Relaxed point defects in Ti4GaGe (P-6m2)

Each is one defect in a periodic cell, named by the atoms that it adds and removes. Nearby atoms may have rearranged, and its site needn't be the most stable one. Unless it was free, the lattice is the bulk crystal's, which may come from another functional.

One interstitial O atom (Ga8Ge8OTi32, net moment 3.6 μB), relaxed in r2SCAN with the lattice free:
49
Lattice="-4.4683 -7.8976 0 -8.9366 0 0 0 0 -10.8365" pbc="T T T"
Ti -8.934 -7.875 -9.48
Ti -11.177 -3.972 -9.464
Ti -6.692 -3.972 -9.464
Ti -8.934 -0.245 -9.358
Ge -11.194 -6.593 -8.133
Ge -6.674 -6.593 -8.133
Ti -8.934 -5.278 -8.118
Ti -4.466 -5.215 -8.09
Ge -8.934 -2.684 -8.106
Ge -4.466 -2.613 -8.122
Ti -6.696 -1.321 -8.118
Ti -2.236 -1.321 -8.118
Ti -11.17 -3.955 -6.786
Ti -6.698 -3.955 -6.786
Ti -8.934 -0.005 -6.789
Ti -4.466 0 -6.804
Ti -11.173 -6.581 -5.422
Ti -6.696 -6.581 -5.422
Ga -8.934 -5.269 -5.422
Ga -4.466 -5.239 -5.422
Ti -8.934 -2.652 -5.422
Ti -4.466 -2.622 -5.422
Ga -6.704 -1.308 -5.422
Ga -2.228 -1.308 -5.422
Ti -11.17 -3.955 -4.057
Ti -6.698 -3.955 -4.057
Ti -8.934 -0.005 -4.055
Ti -4.466 0 -4.04
Ti -4.466 -5.215 -2.754
Ge -11.194 -6.593 -2.711
Ge -6.674 -6.593 -2.711
Ti -8.934 -5.278 -2.725
Ge -8.934 -2.684 -2.738
Ge -4.466 -2.613 -2.721
Ti -6.696 -1.321 -2.726
Ti -2.236 -1.321 -2.726
Ti -8.934 -0.245 -1.486
Ti -8.934 -7.875 -1.364
Ti -11.177 -3.972 -1.379
Ti -6.692 -3.972 -1.379
O -4.466 -6.883 -0.004
Ti -11.318 -6.547 -0.004
Ti -6.55 -6.547 -0.004
Ga -8.934 -5.324 -0.004
Ga -4.466 -4.885 -0.004
Ti -8.934 -2.688 -0.004
Ti -4.466 -2.45 -0.004
Ga -6.721 -1.311 -0.004
Ga -2.211 -1.311 -0.004
